Relaxed structures: F-43m BeS(110) on I4/mmm BaO2(001)

5 cells of BeS(110) on 6 of BaO2(001), with [1-11] along [120]; the film is strained by +4.5% and −1.4% in the plane and −1.1% along its normal. The learned potential PET-MAD placed the film on the substrate, for up to three pairs of terminations. DFT then relaxed up to 6 Å on each side of the interface, with the rest of the substrate held and the rest of the film rigid, and the same atoms of each slab alone.

The interface (36 Ba, 55 Be, 72 O and 55 S atoms), relaxed in r2SCAN+rVV10:
218
Lattice="3.7904 7.5807 0 -7.5807 7.5807 0 0 0 51.2" pbc="T T F"
O -0.004 3.781 6.582
O -3.794 7.572 6.582
O -0.004 7.572 6.582
O 3.787 7.572 6.582
O -3.794 11.362 6.582
O -0.004 11.362 6.582
Ba -1.901 5.672 7.341
Ba 1.89 5.672 7.341
Ba -5.691 9.462 7.341
Ba -1.901 9.462 7.341
Ba 1.89 9.462 7.341
Ba -1.901 13.252 7.341
O -0.006 3.783 8.076
O -3.797 7.573 8.076
O -0.006 7.573 8.076
O 3.784 7.573 8.076
O -3.797 11.364 8.076
O -0.006 11.364 8.076
O -1.898 5.687 9.979
O 1.892 5.687 9.979
O -5.688 9.477 9.979
O -1.898 9.477 9.979
O 1.892 9.477 9.979
O -1.898 13.268 9.979
Ba -0.003 3.784 10.721
Ba -3.794 7.574 10.721
Ba -0.003 7.574 10.721
Ba 3.787 7.574 10.721
Ba -3.794 11.365 10.721
Ba -0.003 11.365 10.721
O -1.895 1.895 11.458
O -5.686 5.686 11.458
O -1.895 5.686 11.458
O 1.895 5.686 11.458
O -5.686 9.476 11.458
O -1.895 9.476 11.458
O 0 0 13.374
O -3.79 3.79 13.374
O 0 3.79 13.374
O -3.79 7.581 13.374
O 0 7.581 13.374
O -3.79 11.371 13.374
Ba -1.895 1.895 14.119
Ba -5.686 5.685 14.119
Ba -1.895 5.686 14.119
Ba 1.895 5.686 14.119
Ba -5.686 9.476 14.119
Ba -1.895 9.476 14.119
O 0 0 14.864
O -3.79 3.79 14.864
O 0 3.79 14.864
O -3.79 7.581 14.864
O 0 7.581 14.864
O -3.79 11.371 14.864
O -1.895 1.895 16.78
O -5.686 5.685 16.78
O -1.895 5.686 16.78
O 1.895 5.686 16.78
O -5.686 9.476 16.78
O -1.895 9.476 16.78
Ba 0 0 17.526
Ba -3.79 3.79 17.526
Ba 0 3.79 17.526
Ba -3.79 7.581 17.526
Ba 0 7.581 17.526
Ba -3.79 11.371 17.526
O -1.895 1.895 18.27
O -5.686 5.686 18.27
O -1.895 5.686 18.27
O 1.895 5.686 18.27
O -5.686 9.476 18.27
O -1.895 9.476 18.27
O 0 0 20.187
O -3.79 3.79 20.187
O 0 3.79 20.187
O -3.79 7.581 20.187
O 0 7.581 20.187
O -3.79 11.371 20.187
Ba 1.893 5.695 20.816
Ba -1.893 9.475 20.949
Ba 1.892 9.474 20.927
Ba -1.898 13.263 20.928
Ba -1.887 5.685 20.952
Ba -5.682 9.46 20.959
O -3.786 3.794 21.661
O 0.069 3.836 21.67
O 0.028 7.533 21.673
O 3.742 7.531 21.67
O -3.766 7.576 21.663
O -3.86 11.416 21.673
O 1.89 9.414 23.458
O -1.911 13.272 23.478
O -1.81 5.631 23.593
O -5.661 9.442 23.571
O -1.929 9.521 23.563
Ba -3.775 3.814 24.274
Ba -3.789 7.518 24.305
Ba 0.014 0.032 24.403
Ba -0.033 3.688 24.37
Ba -3.721 11.315 24.439
Ba -0.062 7.628 24.49
O 1.92 5.646 24.797
O -1.919 1.944 24.935
O -1.903 9.496 25.048
O -1.901 13.26 24.957
O -1.876 5.635 25.08
O -5.645 9.417 25.057
O 1.8 6.484 26.029
Be 2.11 5.72 27.392
S 1.132 3.843 27.527
S -1.884 2.363 27.626
S -4.116 6.891 27.573
S -1.09 8.392 27.612
S -3.371 12.909 27.552
Be -0.793 3.993 28.05
Be -6.091 6.961 28.012
Be -3.049 8.532 28.05
Be -0.032 10.029 28.101
S 1.551 6.882 29.212
Be -5.876 10.329 29.215
S -1.496 5.411 29.324
Be -3.564 5.762 29.278
Be -0.495 7.276 29.288
S -6.809 8.416 29.271
Be 2.465 8.761 29.273
S -3.787 9.954 29.295
S -0.76 11.476 29.319
Be -2.858 11.852 29.258
S -1.871 2.339 31.009
S 1.162 3.858 30.981
Be -0.919 4.237 31.027
Be 2.096 5.773 30.951
S -4.149 6.899 30.998
Be -6.241 7.28 31.01
S -1.112 8.415 31.006
Be -3.202 8.798 31.02
Be -0.163 10.309 31.033
S -3.395 12.965 30.998
S -1.497 5.385 32.696
Be -3.582 5.764 32.696
S 1.535 6.902 32.696
Be -0.55 7.281 32.696
S -6.804 8.418 32.696
Be 2.483 8.797 32.696
S -3.772 9.934 32.696
Be -5.856 10.313 32.696
S -0.739 11.45 32.696
Be -2.824 11.829 32.696
S -1.876 2.353 34.398
S 1.156 3.869 34.398
Be -0.929 4.248 34.398
Be 2.104 5.765 34.398
S -4.151 6.902 34.398
Be -6.235 7.281 34.398
S -1.118 8.418 34.398
Be -3.203 8.797 34.398
Be -0.171 10.313 34.398
S -3.393 12.966 34.398
S -1.497 5.385 36.099
Be -3.582 5.764 36.099
S 1.535 6.902 36.099
Be -0.55 7.281 36.099
S -6.804 8.418 36.099
Be 2.483 8.797 36.099
S -3.772 9.934 36.099
Be -5.856 10.313 36.099
S -0.739 11.45 36.099
Be -2.824 11.829 36.099
S -1.876 2.353 37.801
S 1.156 3.869 37.801
Be -0.929 4.248 37.801
Be 2.104 5.765 37.801
S -4.151 6.902 37.801
Be -6.235 7.281 37.801
S -1.118 8.418 37.801
Be -3.203 8.797 37.801
Be -0.171 10.313 37.801
S -3.393 12.966 37.801
S -1.497 5.385 39.503
Be -3.582 5.764 39.503
S 1.535 6.902 39.503
Be -0.55 7.281 39.503
S -6.804 8.418 39.503
Be 2.483 8.797 39.503
S -3.772 9.934 39.503
Be -5.856 10.313 39.503
S -0.739 11.45 39.503
Be -2.824 11.829 39.503
S -1.871 2.344 41.203
S 1.161 3.86 41.203
Be -0.928 4.246 41.176
Be 2.104 5.762 41.176
S -4.146 6.892 41.203
Be -6.234 7.278 41.176
S -1.113 8.408 41.203
Be -3.202 8.794 41.176
Be -0.17 10.31 41.176
S -3.388 12.957 41.203
S -1.503 5.387 42.892
Be -3.585 5.761 42.94
S 1.53 6.904 42.892
Be -0.553 7.277 42.94
S -6.809 8.42 42.892
Be 2.479 8.793 42.94
S -3.777 9.936 42.892
Be -5.859 10.309 42.94
S -0.745 11.452 42.892
Be -2.827 11.825 42.94
Be -0.773 3.94 44.148
Be 2.26 5.456 44.148
Be -6.079 6.972 44.148
Be -3.047 8.488 44.148
Be -0.015 10.005 44.148
S -1.853 2.313 44.642
S 1.179 3.829 44.642
S -4.128 6.862 44.642
S -1.095 8.378 44.642
S -3.37 12.926 44.642

The strained slab of F-43m BeS(110) alone (55 Be and 55 S atoms), relaxed in r2SCAN+rVV10:
110
Lattice="3.7904 7.5807 0 -7.5807 7.5807 0 0 0 30.24" pbc="T T F"
S -1.858 2.311 6.567
S 1.174 3.827 6.567
S -4.133 6.86 6.567
S -1.1 8.376 6.567
S -3.374 12.924 6.566
Be -0.78 3.946 7.033
Be 2.252 5.462 7.033
Be -6.087 6.978 7.033
Be -3.054 8.494 7.033
Be -0.022 10.011 7.033
S -1.496 5.379 8.315
Be -3.579 5.754 8.262
S 1.535 6.895 8.314
Be -0.547 7.27 8.262
S -6.803 8.411 8.314
Be 2.485 8.786 8.262
S -3.771 9.927 8.314
Be -5.854 10.302 8.262
S -0.738 11.444 8.314
Be -2.821 11.818 8.262
S -1.869 2.332 10.016
S 1.164 3.849 10.016
Be -0.924 4.234 10.035
Be 2.108 5.751 10.035
S -4.144 6.881 10.016
Be -6.231 7.267 10.035
S -1.111 8.397 10.016
Be -3.199 8.783 10.035
Be -0.166 10.299 10.035
S -3.385 12.945 10.016
S -1.495 5.375 11.716
Be -3.579 5.754 11.716
S 1.538 6.891 11.716
Be -0.547 7.27 11.716
S -6.801 8.407 11.716
Be 2.485 8.786 11.716
S -3.769 9.923 11.716
Be -5.853 10.302 11.716
S -0.736 11.439 11.716
Be -2.821 11.818 11.716
S -1.873 2.342 13.418
S 1.159 3.858 13.418
Be -0.926 4.237 13.418
Be 2.106 5.754 13.418
S -4.148 6.891 13.418
Be -6.232 7.27 13.418
S -1.116 8.407 13.418
Be -3.2 8.786 13.418
Be -0.168 10.302 13.418
S -3.39 12.955 13.418
S -1.495 5.375 15.119
Be -3.579 5.754 15.119
S 1.538 6.891 15.119
Be -0.547 7.27 15.119
S -6.801 8.407 15.119
Be 2.485 8.786 15.119
S -3.769 9.923 15.119
Be -5.853 10.302 15.119
S -0.736 11.439 15.119
Be -2.821 11.818 15.119
S -1.873 2.342 16.821
S 1.159 3.858 16.821
Be -0.926 4.237 16.821
Be 2.106 5.754 16.821
S -4.148 6.891 16.821
Be -6.232 7.27 16.821
S -1.116 8.407 16.821
Be -3.2 8.786 16.821
Be -0.168 10.302 16.821
S -3.39 12.955 16.821
S -1.495 5.375 18.523
Be -3.579 5.754 18.523
S 1.538 6.891 18.523
Be -0.547 7.27 18.523
S -6.801 8.407 18.523
Be 2.485 8.786 18.523
S -3.769 9.923 18.523
Be -5.853 10.302 18.523
S -0.736 11.439 18.523
Be -2.821 11.818 18.523
S -1.869 2.333 20.222
S 1.164 3.849 20.222
Be -0.925 4.235 20.196
Be 2.107 5.751 20.196
S -4.143 6.881 20.222
Be -6.232 7.267 20.196
S -1.111 8.398 20.222
Be -3.199 8.783 20.196
Be -0.167 10.3 20.196
S -3.385 12.946 20.222
S -1.5 5.376 21.912
S 1.532 6.893 21.912
S -6.807 8.409 21.912
S -3.774 9.925 21.912
S -0.742 11.441 21.912
Be -3.583 5.75 21.96
Be -0.55 7.266 21.96
Be 2.482 8.782 21.96
Be -5.857 10.298 21.96
Be -2.824 11.814 21.96
Be -0.77 3.929 23.168
Be 2.263 5.445 23.168
Be -6.076 6.961 23.168
Be -3.044 8.477 23.168
Be -0.012 9.994 23.168
S -1.851 2.302 23.662
S 1.182 3.818 23.662
S -4.125 6.851 23.662
S -1.092 8.367 23.662
S -3.367 12.915 23.662
